Relaxed point defects in Ga2S3 (P61)

Each is one defect in a periodic cell, named by the atoms that it adds and removes. Nearby atoms may have rearranged, and its site needn't be the most stable one. Unless it was free, the lattice is the bulk crystal's, which may come from another functional.

Co in place of one Ga atom (CoGa35S54, atomic moments summing to 3.4 μB), loosely relaxed in r2SCAN:
90
Lattice="9.7198 5.6117 0 0 11.2234 0 0 0 18.1397" pbc="T T T"
Ga 2.203 7.472 0.004
S 4.224 3.723 0.657
S 1.002 5.621 0.692
S 7.485 5.608 0.706
S 0.98 9.34 0.66
S 7.459 9.332 0.653
S 4.243 11.231 0.704
S 1.003 1.919 0.828
S 4.25 7.523 0.811
S 7.502 13.099 0.781
Ga 4.299 3.563 2.97
Ga 1.092 5.634 3.019
Ga 7.58 5.627 3.027
Ga 1.067 9.165 2.97
Ga 7.536 9.161 2.962
Ga 4.345 11.249 3.027
S 2.116 3.684 3.724
S 5.348 5.523 3.69
S 5.358 9.294 3.73
S 2.114 11.127 3.688
S 8.583 11.125 3.679
S 8.603 14.901 3.727
S 2.087 7.42 3.839
S 8.558 7.423 3.845
S 5.326 13.045 3.84
Ga 2.148 3.793 6.043
Ga 5.546 5.526 6.002
Ga 5.405 9.407 6.048
Ga 2.31 11.126 6.001
Ga 8.783 11.128 5.992
Ga 8.635 15.02 6.046
S 1.14 1.798 6.699
S 4.384 7.421 6.717
S 7.604 9.286 6.745
S 7.619 13.026 6.702
S 4.351 3.688 6.751
S 1.116 9.29 6.752
S 1.083 5.536 6.867
S 7.566 5.536 6.874
S 4.33 11.143 6.877
Ga 1.224 1.942 9.014
Ga 4.499 7.559 9.03
Ga 7.722 13.169 9.012
Ga 4.276 3.77 9.068
Ga 7.545 9.34 9.069
Ga 1.039 9.378 9.073
S 2.273 7.512 9.727
S 5.501 13.119 9.72
S 5.488 5.611 9.782
S 8.765 7.529 9.788
S 2.236 11.223 9.776
S 8.716 11.221 9.766
S 2.241 3.69 9.902
S 5.499 9.328 9.902
S 8.714 14.929 9.891
Ga 2.189 7.689 12.031
Ga 5.407 13.276 12.028
Ga 5.373 5.578 12.104
Co 8.638 7.581 12.052
Ga 2.111 11.231 12.095
Ga 8.648 11.235 12.083
S 1.154 5.712 12.742
S 4.358 11.321 12.743
S 1.041 1.921 12.808
S 7.596 5.681 12.75
S 4.365 7.541 12.803
S 7.686 9.359 12.806
S 7.591 13.167 12.787
S 4.368 3.787 12.907
S 1.159 9.416 12.921
Ga 7.407 5.692 15.047
Ga 4.173 11.317 15.05
Ga 1.09 1.818 15.103
Ga 0.953 5.704 15.051
Ga 4.319 7.426 15.116
Ga 7.565 13.04 15.107
S 2.108 3.813 15.772
S 2.112 7.548 15.821
S 8.604 7.525 15.823
S 5.339 9.42 15.766
S 8.601 11.216 15.806
S 5.366 13.151 15.812
S 8.585 15.021 15.774
S 5.391 5.683 15.936
S 2.164 11.311 15.946
Ga 2 3.671 18.079
Ga 8.683 7.461 18.137
Ga 5.239 9.288 18.078
Ga 5.443 13.076 18.133
Ga 8.477 14.886 18.084

Co in place of one Ga atom (CoGa35S54, charge +2, atomic moments summing to 3.3 μB), relaxed in r2SCAN:
90
Lattice="9.7198 5.6117 0 0 11.2234 0 0 0 18.1397" pbc="T T T"
Ga 2.179 7.438 0.007
Ga 5.439 13.045 0.01
S 4.236 3.698 0.668
S 0.986 5.581 0.686
S 7.478 5.581 0.705
S 4.277 7.421 0.721
S 0.987 9.313 0.669
S 7.469 9.295 0.673
S 4.235 11.196 0.706
S 7.535 13.011 0.709
S 1.034 1.84 0.783
Ga 4.309 3.549 2.985
Ga 1.095 5.624 3.018
Ga 7.578 5.613 3.029
Ga 1.079 9.163 2.985
Ga 7.55 9.168 2.988
Ga 4.347 11.248 3.036
S 2.121 3.674 3.724
S 5.355 5.522 3.701
S 5.366 9.288 3.73
S 2.119 11.131 3.698
S 8.595 11.138 3.694
S 8.609 14.89 3.728
S 2.126 7.406 3.813
S 8.583 7.404 3.848
S 5.362 13.034 3.832
Ga 2.161 3.796 6.037
Ga 5.547 5.544 6.012
Ga 5.414 9.417 6.044
Ga 2.325 11.144 6.008
Ga 8.795 11.146 6.007
Ga 8.66 15.022 6.036
S 1.164 1.82 6.736
S 4.396 7.439 6.739
S 1.139 9.295 6.746
S 7.624 13.049 6.708
S 4.367 3.699 6.76
S 7.617 9.302 6.751
S 1.104 5.537 6.9
S 7.595 5.55 6.879
S 4.348 11.153 6.891
Ga 4.519 7.611 9.049
Ga 7.718 13.207 9.012
Ga 1.218 1.973 9.054
Ga 4.305 3.802 9.066
Ga 1.066 9.415 9.055
Ga 7.574 9.383 9.068
S 2.285 7.551 9.737
S 5.499 13.153 9.741
S 5.499 5.648 9.784
S 8.774 7.584 9.821
S 2.258 11.26 9.781
S 8.731 11.281 9.769
S 2.268 3.742 9.948
S 5.534 9.376 9.936
S 8.716 15.007 9.86
Ga 2.18 7.686 12.04
Ga 5.386 13.287 12.045
Ga 5.393 5.63 12.1
Co 8.657 7.683 12.109
Ga 2.117 11.259 12.091
Ga 8.609 11.306 12.066
S 1.12 5.721 12.72
S 4.357 11.314 12.746
S 1.091 1.955 12.801
S 4.28 3.838 12.836
S 7.577 5.756 12.772
S 4.341 7.564 12.824
S 7.574 13.247 12.779
S 1.107 9.44 12.883
S 7.621 9.467 12.875
Ga 0.947 5.638 15.028
Ga 7.395 5.643 15.044
Ga 4.179 11.281 15.05
Ga 1.069 1.788 15.082
Ga 4.277 7.406 15.13
Ga 7.519 13.019 15.094
S 8.526 11.098 15.644
S 2.101 3.761 15.778
S 2.059 7.497 15.817
S 8.585 7.474 15.821
S 5.324 9.376 15.781
S 5.329 13.127 15.815
S 8.559 14.97 15.788
S 5.324 5.59 15.877
S 2.123 11.227 15.878
Ga 2.015 3.643 18.093
Ga 8.686 7.428 18.138
Ga 5.247 9.262 18.099
Ga 8.483 14.858 18.107

Co in place of one Ga atom (CoGa35S54, charge -2, atomic moments summing to 1.9 μB), relaxed in r2SCAN:
90
Lattice="9.7198 5.6117 0 0 11.2234 0 0 0 18.1397" pbc="T T T"
S 4.21 3.717 0.65
S 1.018 5.623 0.697
S 7.501 5.611 0.705
S 0.965 9.322 0.656
S 7.453 9.306 0.655
S 4.263 11.23 0.703
S 7.47 13.151 0.847
S 0.978 1.955 0.854
S 4.227 7.551 0.851
Ga 4.301 3.554 2.952
Ga 1.114 5.625 3.012
Ga 7.591 5.62 3.017
Ga 1.07 9.155 2.959
Ga 7.543 9.155 2.959
Ga 4.355 11.237 3.019
S 2.131 3.684 3.728
S 5.359 5.504 3.673
S 5.369 9.295 3.737
S 2.123 11.111 3.67
S 8.604 11.112 3.669
S 8.616 14.9 3.734
S 5.319 13.038 3.843
S 2.083 7.417 3.852
S 8.552 7.415 3.855
Ga 5.55 5.505 5.997
Ga 2.295 11.133 5.993
Ga 8.767 11.103 5.996
Ga 2.162 3.77 6.064
Ga 5.427 9.392 6.075
Ga 8.642 15.005 6.067
S 1.136 1.794 6.679
S 4.395 7.398 6.705
S 7.631 13.013 6.701
S 4.363 3.68 6.761
S 1.086 5.533 6.827
S 1.119 9.298 6.767
S 7.61 9.28 6.762
S 4.329 11.148 6.823
S 7.576 5.54 6.851
Ga 1.133 1.939 9.04
Ga 4.486 7.533 9.045
Ga 7.735 13.123 9.038
Ga 4.262 3.744 9.109
Ga 1.045 9.38 9.116
Ga 7.579 9.27 9.15
S 2.257 7.492 9.74
S 2.198 3.712 9.849
S 5.466 5.588 9.784
S 8.728 7.442 9.774
S 5.457 9.344 9.802
S 2.211 11.235 9.787
S 8.711 11.206 9.8
S 5.513 13.115 9.755
S 8.691 14.934 9.856
Ga 5.474 5.55 12.147
Ga 2.182 7.644 12.062
Co 8.626 7.769 12.063
Ga 2.121 11.259 12.138
Ga 5.422 13.266 12.082
Ga 8.522 11.158 12.152
S 1.098 5.699 12.741
S 7.642 5.768 12.722
S 4.412 11.276 12.745
S 1.055 1.916 12.761
S 4.322 3.787 12.845
S 4.369 7.515 12.792
S 7.626 13.234 12.777
S 1.17 9.402 12.899
S 7.486 9.456 12.93
Ga 1.116 1.79 14.998
Ga 0.939 5.708 15.029
Ga 7.392 5.72 14.954
Ga 4.2 11.312 15.029
Ga 4.345 7.422 15.089
Ga 7.592 13.063 15.075
S 2.097 3.819 15.76
S 2.14 7.549 15.807
S 8.639 7.524 15.79
S 5.364 9.42 15.771
S 5.393 13.152 15.811
S 8.575 15.053 15.772
S 5.42 5.721 15.974
S 8.661 11.349 15.958
S 2.215 11.353 15.979
Ga 1.986 3.667 18.042
Ga 8.696 7.446 18.068
Ga 2.208 7.469 18.11
Ga 5.238 9.276 18.06
Ga 5.447 13.079 18.115
Ga 8.465 14.884 18.053

Co in place of one Ga atom (CoGa35S54, charge -4), loosely relaxed in r2SCAN:
90
Lattice="9.7198 5.6117 0 0 11.2234 0 0 0 18.1397" pbc="T T T"
Ga 8.695 7.455 0.014
S 4.143 3.764 0.615
S 0.945 9.349 0.628
S 7.464 5.64 0.714
S 1.047 5.692 0.684
S 7.472 9.345 0.663
S 4.267 11.272 0.676
S 0.993 1.992 0.887
S 4.202 7.651 0.866
S 7.398 13.265 0.861
Ga 4.264 3.58 2.915
Ga 1.043 9.168 2.913
Ga 7.571 5.623 3.019
Ga 1.083 5.652 2.984
Ga 7.529 9.189 2.972
Ga 4.347 11.255 2.985
S 2.109 11.12 3.634
S 8.583 11.142 3.642
S 2.117 3.719 3.728
S 5.339 5.515 3.671
S 5.345 9.317 3.697
S 8.603 14.916 3.741
S 2.046 7.446 3.84
S 8.547 7.421 3.818
S 5.279 13.071 3.824
Ga 5.516 5.532 6.004
Ga 8.699 11.025 6.006
Ga 2.29 11.138 5.957
Ga 2.147 3.797 6.075
Ga 5.489 9.425 6.056
Ga 8.617 14.976 6.086
S 1.144 1.8 6.662
S 4.365 7.427 6.67
S 7.584 9.257 6.723
S 7.627 12.997 6.726
S 4.35 3.698 6.778
S 7.559 5.544 6.815
S 1.064 5.575 6.757
S 1.104 9.323 6.769
S 4.322 11.171 6.772
Ga 1.139 1.872 9.028
Ga 4.429 7.521 9.01
Ga 4.292 3.75 9.141
Ga 1.034 9.384 9.131
Ga 7.762 13.034 9.092
S 2.211 7.462 9.723
S 5.318 9.406 9.667
S 8.565 11.006 9.673
S 2.177 3.694 9.801
S 5.458 5.629 9.788
S 8.801 7.143 9.764
S 2.309 11.19 9.76
S 5.516 13.136 9.799
S 8.673 14.902 9.842
Ga 7.393 8.974 10.317
Ga 9.629 10.155 11.535
Co 8.79 8.04 11.872
Ga 2.257 7.702 12.055
Ga 2.167 11.245 12.11
Ga 5.548 13.382 12.143
Ga 5.5 5.664 12.177
S 7.659 6.048 12.725
S 1.1 1.876 12.8
S 4.34 3.888 12.808
S 1.373 5.729 12.801
S 4.445 7.663 12.786
S 1.158 9.424 12.843
S 4.422 11.377 12.767
S 7.651 13.196 12.799
S 8.206 9.567 13.398
Ga 0.047 5.011 14.632
Ga 7.389 5.826 14.958
Ga 4.219 11.338 15.05
Ga 7.522 13.168 15.001
Ga 1.147 1.737 15.055
Ga 4.276 7.513 15.116
S 1.888 3.842 15.707
S 8.532 15.155 15.746
S 2.143 7.565 15.756
S 5.448 9.485 15.76
S 5.308 13.252 15.794
S 5.408 5.797 15.931
S 8.679 7.507 15.889
S 2.222 11.266 15.979
S 8.683 11.716 16.208
Ga 1.9 3.72 17.989
Ga 2.25 7.534 17.959
Ga 5.268 9.319 18.039
Ga 8.458 14.936 18.01
Ga 5.402 13.15 18.075

Co in place of one Ga atom (CoGa35S54, charge -3, atomic moments summing to 1.1 μB), loosely relaxed in r2SCAN:
90
Lattice="9.7198 5.6117 0 0 11.2234 0 0 0 18.1397" pbc="T T T"
Ga 2.094 3.636 -0.001
Ga 2.179 7.492 0.027
Ga 8.39 15.083 0.041
Ga 5.443 13.064 0.071
Co 8.774 7.89 0.277
S 1.199 1.79 0.614
S 7.335 9.597 0.568
S 4.337 3.799 0.677
S 1.044 5.604 0.712
S 0.955 9.338 0.701
S 4.139 11.289 0.717
S 7.674 5.861 0.788
S 4.238 7.526 0.763
S 7.521 13.182 0.796
Ga 8.516 8.677 2.451
Ga 4.307 3.511 2.967
Ga 7.608 5.579 3.015
Ga 1.116 5.672 3.032
Ga 1.067 9.167 2.991
Ga 4.339 11.151 3.036
S 8.667 10.911 3.617
S 2.113 3.664 3.704
S 5.343 5.45 3.694
S 5.369 9.285 3.693
S 2.039 11.167 3.685
S 8.583 14.795 3.728
S 2.14 7.44 3.85
S 5.268 12.986 3.871
S 8.26 7.309 4.206
Ga 5.309 9.413 5.889
Ga 8.797 11.004 5.891
Ga 2.145 3.762 6.01
Ga 5.545 5.486 5.967
Ga 2.263 11.098 5.959
Ga 8.612 14.939 6.012
S 1.109 1.781 6.707
S 4.388 7.373 6.704
S 7.641 12.931 6.673
S 4.331 3.649 6.75
S 1.08 9.262 6.765
S 7.507 9.294 6.764
S 1.052 5.458 6.887
S 4.227 11.037 6.946
S 7.51 5.369 6.965
Ga 1.221 1.948 9.001
Ga 4.483 7.541 8.987
Ga 7.49 9.377 9.047
Ga 7.717 13.136 8.963
Ga 4.265 3.753 9.055
Ga 1.022 9.367 9.068
S 2.259 7.506 9.72
S 8.734 7.527 9.748
S 5.503 13.119 9.722
S 5.446 5.597 9.792
S 2.187 11.226 9.791
S 8.688 11.21 9.79
S 2.238 3.674 9.919
S 5.476 9.262 9.941
S 8.707 14.869 9.908
Ga 2.156 7.679 12.03
Ga 5.415 13.305 12.037
Ga 5.371 5.621 12.127
Ga 8.654 7.68 12.069
Ga 2.092 11.247 12.125
Ga 8.596 11.238 12.119
S 1.11 5.728 12.742
S 4.344 11.358 12.72
S 7.584 5.754 12.788
S 4.315 7.551 12.802
S 7.578 13.186 12.824
S 1.087 1.945 12.855
S 4.37 3.813 12.897
S 1.112 9.419 12.883
S 7.621 9.437 12.913
Ga 4.183 11.32 15.049
Ga 0.943 5.706 15.086
Ga 7.467 5.886 15.162
Ga 4.295 7.481 15.156
Ga 7.573 13.117 15.181
Ga 0.993 1.852 15.267
S 5.313 9.443 15.749
S 2.122 3.845 15.771
S 2.086 7.569 15.821
S 2.137 11.262 15.813
S 8.527 15.12 15.835
S 5.376 5.703 15.861
S 8.623 11.323 15.906
S 5.361 13.146 15.854
S 8.606 7.617 16.025
Ga 5.244 9.343 18.133

Co in place of one Ga atom (CoGa35S54, charge -1, atomic moments summing to 2.7 μB), relaxed in r2SCAN:
90
Lattice="9.7198 5.6117 0 0 11.2234 0 0 0 18.1397" pbc="T T T"
S 4.215 3.72 0.656
S 1.009 5.629 0.701
S 7.497 5.611 0.705
S 0.971 9.325 0.66
S 7.459 9.319 0.664
S 4.259 11.23 0.703
S 4.238 7.544 0.844
S 7.476 13.13 0.84
S 0.997 1.942 0.856
Ga 4.297 3.558 2.961
Ga 1.1 5.63 3.017
Ga 7.586 5.622 3.018
Ga 1.065 9.164 2.964
Ga 7.538 9.159 2.967
Ga 4.352 11.246 3.02
S 2.121 3.685 3.725
S 5.354 5.512 3.673
S 5.361 9.299 3.732
S 2.118 11.123 3.668
S 8.591 11.123 3.67
S 8.606 14.9 3.728
S 2.078 7.422 3.844
S 8.555 7.417 3.848
S 5.322 13.044 3.843
Ga 2.155 3.782 6.049
Ga 5.542 5.519 5.99
Ga 2.299 11.134 5.985
Ga 8.769 11.121 5.989
Ga 5.407 9.401 6.06
Ga 8.639 15.012 6.051
S 1.138 1.796 6.684
S 4.356 3.687 6.748
S 4.379 7.409 6.703
S 7.597 9.293 6.747
S 7.621 13.024 6.701
S 1.082 5.538 6.831
S 7.566 5.536 6.847
S 1.116 9.303 6.76
S 4.324 11.153 6.837
Ga 1.179 1.954 9.019
Ga 4.48 7.548 9.028
Ga 7.725 13.147 9.025
Ga 4.265 3.756 9.083
Ga 7.554 9.314 9.107
Ga 1.036 9.38 9.096
S 2.256 7.502 9.74
S 8.729 7.466 9.711
S 5.501 13.119 9.743
S 5.466 5.601 9.78
S 5.463 9.342 9.828
S 2.218 11.237 9.77
S 8.708 11.213 9.78
S 2.21 3.721 9.857
S 8.695 14.937 9.869
Co 8.681 7.607 12.032
Ga 5.405 5.553 12.122
Ga 2.183 7.674 12.055
Ga 2.132 11.247 12.111
Ga 8.589 11.17 12.12
Ga 5.421 13.272 12.063
S 1.131 5.712 12.747
S 4.39 11.29 12.738
S 1.127 1.943 12.798
S 7.591 5.705 12.758
S 4.365 7.52 12.799
S 7.616 13.182 12.785
S 4.331 3.778 12.881
S 1.167 9.426 12.911
S 7.654 9.367 12.869
Ga 0.944 5.71 15.042
Ga 7.396 5.699 15.018
Ga 4.182 11.312 15.035
Ga 1.107 1.799 15.064
Ga 4.336 7.424 15.105
Ga 7.576 13.051 15.093
S 2.099 3.815 15.774
S 8.626 7.511 15.821
S 2.132 7.552 15.815
S 5.354 9.425 15.771
S 5.377 13.15 15.813
S 8.579 15.039 15.784
S 8.649 11.319 15.935
S 5.402 5.704 15.969
S 2.192 11.325 15.976
Ga 1.99 3.676 18.066
Ga 2.211 7.47 18.125
Ga 8.697 7.453 18.116
Ga 5.242 9.281 18.07
Ga 5.445 13.081 18.124
Ga 8.469 14.878 18.075

Co in place of one Ga atom (CoGa35S54, charge +1, atomic moments summing to 4.1 μB), loosely relaxed in r2SCAN:
90
Lattice="9.7198 5.6117 0 0 11.2234 0 0 0 18.1397" pbc="T T T"
Ga 2.201 7.461 0.009
Ga 5.442 13.058 0.005
S 4.235 3.712 0.664
S 1.001 5.603 0.695
S 7.482 5.598 0.706
S 0.988 9.33 0.664
S 7.47 9.324 0.66
S 4.234 11.213 0.706
S 1.033 1.861 0.764
S 4.27 7.483 0.774
S 7.51 13.073 0.772
Ga 4.304 3.565 2.978
Ga 1.094 5.632 3.023
Ga 7.582 5.624 3.029
Ga 1.071 9.162 2.976
Ga 7.541 9.167 2.973
Ga 4.344 11.242 3.032
S 2.118 3.678 3.724
S 5.355 5.526 3.698
S 5.36 9.284 3.728
S 2.114 11.127 3.693
S 8.59 11.129 3.694
S 8.607 14.897 3.73
S 2.104 7.414 3.837
S 8.586 7.421 3.824
S 5.336 13.039 3.838
Ga 2.153 3.792 6.039
Ga 5.546 5.532 6.011
Ga 5.406 9.409 6.046
Ga 2.31 11.134 6.004
Ga 8.782 11.133 6.006
Ga 8.639 15.025 6.046
S 1.139 1.807 6.705
S 4.381 7.428 6.721
S 7.606 9.286 6.747
S 7.624 13.036 6.716
S 4.356 3.688 6.75
S 1.121 9.292 6.752
S 1.092 5.536 6.883
S 7.573 5.543 6.885
S 4.338 11.155 6.873
Ga 1.219 1.951 9.016
Ga 4.497 7.574 9.031
Ga 7.724 13.178 9.024
Ga 4.291 3.782 9.064
Ga 1.048 9.393 9.066
Ga 7.538 9.354 9.07
S 2.271 7.529 9.737
S 5.5 13.13 9.727
S 5.49 5.628 9.783
S 8.759 7.545 9.79
S 2.244 11.239 9.778
S 8.717 11.231 9.771
S 2.244 3.715 9.896
S 5.49 9.351 9.902
S 8.726 14.944 9.906
Ga 2.19 7.696 12.04
Ga 5.407 13.279 12.033
Ga 5.377 5.596 12.101
Co 8.625 7.588 12.054
Ga 8.639 11.247 12.087
Ga 2.113 11.264 12.092
S 1.147 5.725 12.744
S 4.354 11.322 12.743
S 1.031 1.944 12.798
S 7.595 5.679 12.751
S 4.363 7.558 12.804
S 7.675 9.37 12.806
S 7.584 13.18 12.796
S 4.339 3.802 12.878
S 1.145 9.442 12.921
Ga 7.411 5.673 15.047
Ga 4.177 11.305 15.05
Ga 1.073 1.835 15.094
Ga 0.951 5.7 15.053
Ga 4.31 7.423 15.118
Ga 7.556 13.028 15.116
S 2.111 3.803 15.773
S 2.102 7.545 15.821
S 8.589 7.515 15.82
S 5.335 9.409 15.769
S 8.594 11.196 15.796
S 5.349 13.141 15.818
S 8.582 15.003 15.783
S 5.371 5.647 15.9
S 2.122 11.266 15.882
Ga 2.014 3.664 18.085
Ga 8.678 7.449 18.137
Ga 5.246 9.281 18.086
Ga 8.481 14.876 18.096

Co in place of one Ga atom (CoGa35S54, charge +3, atomic moments summing to 2.6 μB), loosely relaxed in r2SCAN:
90
Lattice="9.7198 5.6117 0 0 11.2234 0 0 0 18.1397" pbc="T T T"
Ga 2.221 7.349 0.004
S 1.34 1.441 0.088
Ga 5.536 13.007 0.09
Co 8.697 7.349 0.317
S 7.545 9.335 0.53
S 7.484 5.469 0.604
S 4.297 3.653 0.711
S 1.047 5.441 0.717
S 1.021 9.212 0.672
S 4.319 7.379 0.766
S 4.342 11.144 0.758
S 7.579 13.053 0.884
S 8.905 7.386 2.65
Ga 7.602 9.301 2.832
Ga 7.61 5.437 2.899
Ga 4.377 3.515 3.042
Ga 1.137 9.109 2.989
Ga 1.196 5.569 3.057
Ga 4.436 11.18 3.086
S 5.437 5.509 3.692
S 2.28 7.368 3.743
S 5.494 9.207 3.732
S 2.203 11.064 3.682
S 8.685 11.132 3.699
S 2.19 3.619 3.758
S 8.693 14.843 3.761
S 5.441 12.986 3.872
Ga 5.567 5.533 6.04
Ga 2.343 11.12 6.021
Ga 8.812 11.174 6.044
Ga 2.198 3.781 6.102
Ga 5.459 9.381 6.08
Ga 8.666 15.036 6.099
S 1.173 1.794 6.729
S 7.666 5.689 6.678
S 4.389 7.428 6.718
S 7.617 13.058 6.741
S 4.407 3.679 6.792
S 1.162 5.604 6.803
S 1.153 9.296 6.78
S 7.661 9.299 6.754
S 4.407 11.181 6.829
Ga 4.45 7.575 9.047
Ga 1.206 1.956 9.064
Ga 4.242 3.766 9.122
Ga 1.004 9.384 9.105
Ga 7.515 9.373 9.085
Ga 7.689 13.189 9.072
S 5.453 5.627 9.796
S 2.225 7.527 9.772
S 8.69 7.492 9.761
S 2.202 11.239 9.835
S 8.701 11.232 9.781
S 5.451 13.124 9.806
S 2.177 3.748 9.906
S 5.438 9.387 9.85
S 8.664 14.988 9.896
Ga 5.323 5.625 12.108
Ga 2.117 7.718 12.068
Ga 8.531 7.683 12.055
Ga 2.017 11.225 12.136
Ga 8.544 11.204 12.091
Ga 5.327 13.327 12.11
S 1.058 5.749 12.754
S 7.53 5.729 12.829
S 4.318 7.6 12.783
S 7.522 13.164 12.795
S 0.987 1.96 12.855
S 4.319 3.865 12.985
S 1.114 9.442 13.042
S 7.57 9.433 12.986
S 4.184 11.426 12.968
Ga 0.849 5.803 15.037
Ga 0.71 2.067 15.11
Ga 7.346 5.743 15.143
Ga 4.214 7.471 15.064
Ga 7.517 13.035 15.082
Ga 4.107 11.448 15.276
S 2.041 3.874 15.68
S 8.53 15.026 15.745
S 5.165 9.483 15.813
S 2.052 7.597 15.853
S 5.33 13.232 15.932
S 5.265 5.731 15.952
S 8.581 11.33 15.969
S 8.386 7.569 16.106
S 1.806 11.67 16.365
Ga 2.177 3.659 17.958
Ga 8.534 14.769 18.022
Ga 5.298 9.207 18.093
